Relaxed structures: bilayer Ta2Pd3Te5

The layers stand free in vacuum.

One layer alone (6 Pd, 4 Ta and 10 Te atoms), relaxed in r2SCAN+rVV10:
20
Lattice="3.7253 0 0 0 18.6186 0 0 0 25.92" pbc="T T F"
Te 0.931 2.752 14.404
Te 0.931 17.471 14.403
Te 2.794 6.794 14.577
Te 2.794 13.428 14.575
Te 0.931 10.111 14.999
Pd 0.931 5.115 15.626
Pd 0.931 15.107 15.624
Pd 0.931 0.802 16.164
Ta 2.794 3.153 16.519
Ta 0.931 7.76 16.529
Ta 0.931 12.463 16.528
Ta 2.794 17.069 16.518
Pd 2.794 10.111 16.882
Pd 2.794 5.798 17.423
Pd 2.794 14.424 17.422
Te 2.794 0.801 18.047
Te 0.931 4.118 18.471
Te 0.931 16.103 18.47
Te 2.794 8.162 18.644
Te 2.794 12.061 18.643
